Relaxed crystal structures

Y2PtZrO6 (C2/m), relaxed in r2SCAN:
{"group": "C2/m", "cell": {"a": 12.307, "b": 3.498, "c": 6.374, "beta": 100.37}, "sites": [["Pt", "2a", 0, 0, 0], ["Zr", "2d", 0, 0.5, 0.5], ["Y", "4i", 0.2353, 0, 0.7494], ["O", "4i", 0.0329, 0, 0.701], ["O", "4i", 0.1706, 0, 0.0777], ["O", "4i", 0.6665, 0, 0.5247]]}

Y2PtZrO6 (Cm), relaxed in r2SCAN:
{"group": "Cm", "cell": {"a": 12.298, "b": 3.546, "c": 6.271, "beta": 98.76}, "sites": [["Pt", "2a", 0, 0, 0], ["Y", "2a", 0.4973, 0, 0.507], ["Zr", "2a", 0.2292, 0, 0.7474], ["Y", "2a", 0.7658, 0, 0.2606], ["O", "2a", 0.054, 0, 0.7138], ["O", "2a", 0.952, 0, 0.2916], ["O", "2a", 0.1732, 0, 0.0782], ["O", "2a", 0.8266, 0, 0.9077], ["O", "2a", 0.6779, 0, 0.5599], ["O", "2a", 0.3203, 0, 0.493]]}

PtSc2ZrO6 (Cm), relaxed in r2SCAN:
{"group": "Cm", "cell": {"a": 11.918, "b": 3.342, "c": 6.155, "beta": 101.34}, "sites": [["Pt", "2a", 0, 0, 0], ["Sc", "2a", 0.4952, 0, 0.4907], ["Zr", "2a", 0.2287, 0, 0.7423], ["Sc", "2a", 0.766, 0, 0.2684], ["O", "2a", 0.0479, 0, 0.7063], ["O", "2a", 0.9478, 0, 0.2895], ["O", "2a", 0.1786, 0, 0.0881], ["O", "2a", 0.8221, 0, 0.9028], ["O", "2a", 0.6687, 0, 0.5208], ["O", "2a", 0.3269, 0, 0.4937]]}

PtSc2ZrO6 (C2/m), relaxed in r2SCAN:
{"group": "C2/m", "cell": {"a": 12.026, "b": 3.34, "c": 6.17, "beta": 101.98}, "sites": [["Pt", "2a", 0, 0, 0], ["Zr", "2d", 0, 0.5, 0.5], ["Sc", "4i", 0.239, 0, 0.7431], ["O", "4i", 0.0478, 0, 0.7093], ["O", "4i", 0.176, 0, 0.0923], ["O", "4i", 0.669, 0, 0.5113]]}

PtSc2ZrO6 (Cmmm), relaxed in r2SCAN:
{"group": "Cmmm", "cell": {"a": 7.185, "b": 9.973, "c": 3.35}, "sites": [["Pt", "2a", 0, 0, 0], ["Zr", "2b", 0.5, 0, 0], ["Sc", "4f", 0.25, 0.25, 0.5], ["O", "8p", 0.221, 0.1235, 0], ["O", "4j", 0, 0.3633, 0.5]]}

Be2ZrTiO6 (R-3), relaxed in r2SCAN:
{"group": "R-3", "cell": {"a": 4.841, "c": 14.528}, "sites": [["Zr", "3a", 0, 0, 0], ["Ti", "3b", 0, 0, 0.5], ["Be", "6c", 0, 0, 0.2407], ["O", "18f", 0.3148, 0.9875, 0.246]]}

Sc2ZrSnO6 (R3), relaxed in r2SCAN:
{"group": "R3", "cell": {"a": 5.558, "c": 14.425}, "sites": [["Sn", "3a", 0, 0, 0.362], ["Zr", "3a", 0, 0, 0.6223], ["Sc", "3a", 0, 0, 0.1313], ["Sc", "3a", 0, 0, 0.8335], ["O", "9b", 0.3092, 0.9847, 0.2238], ["O", "9b", 0.6936, 0.9274, 0.7287]]}

PbY2ZrO6 (C2), relaxed in r2SCAN:
{"group": "C2", "cell": {"a": 12.693, "b": 3.439, "c": 6.626, "beta": 101.05}, "sites": [["Pb", "2a", 0, 0.25, 0], ["Zr", "2b", 0, 0.5097, 0.5], ["Y", "4c", 0.2309, -0.0061, 0.7443], ["O", "4c", 0.0381, -0.0142, 0.6993], ["O", "4c", 0.1786, 0.9936, 0.087], ["O", "4c", 0.6617, -0.0098, 0.5085]]}

Sc2ZrSnO6 (P1), relaxed in r2SCAN:
{"group": "P1", "cell": {"a": 6.378, "b": 3.238, "c": 6.483, "alpha": 90.03, "beta": 102.57, "gamma": 75.29}, "sites": [["Sn", "1a", 0, 0.28, 0], ["Sc", "1a", 0.9733, 0.7052, 0.4875], ["Zr", "1a", 0.4426, 0.9701, 0.7209], ["Sc", "1a", 0.5216, 0.4315, 0.274], ["O", "1a", 0.0894, 1.1426, 0.6987], ["O", "1a", 0.8717, 0.2512, 0.2829], ["O", "1a", 0.376, 1.0045, 0.0842], ["O", "1a", 0.624, 0.3798, 0.8607], ["O", "1a", 0.3097, 0.5352, 0.4908], ["O", "1a", 0.6459, 0.8675, 0.4968]]}

Y2PtZrO6 (C2/m), relaxed in r2SCANh:
{"group": "C2/m", "cell": {"a": 12.279, "b": 3.489, "c": 6.366, "beta": 100.3}, "sites": [["Pt", "2a", 0, 0, 0], ["Zr", "2d", 0, 0.5, 0.5], ["Y", "4i", 0.2352, 0, 0.7496], ["O", "4i", 0.0325, 0, 0.701], ["O", "4i", 0.1704, 0, 0.0777], ["O", "4i", 0.6664, 0, 0.5249]]}

Y2ZrSnO6 (C2), relaxed in r2SCAN:
{"group": "C2", "cell": {"a": 12.556, "b": 3.465, "c": 6.532, "beta": 100.66}, "sites": [["Sn", "2a", 0, 0.16, 0], ["Zr", "2b", 0, 0.502, 0.5], ["Y", "4c", 0.2323, -0.0093, 0.7461], ["O", "4c", 0.0366, 0.9837, 0.6997], ["O", "4c", 0.1754, -0.0091, 0.0836], ["O", "4c", 0.6635, 0.9877, 0.5145]]}
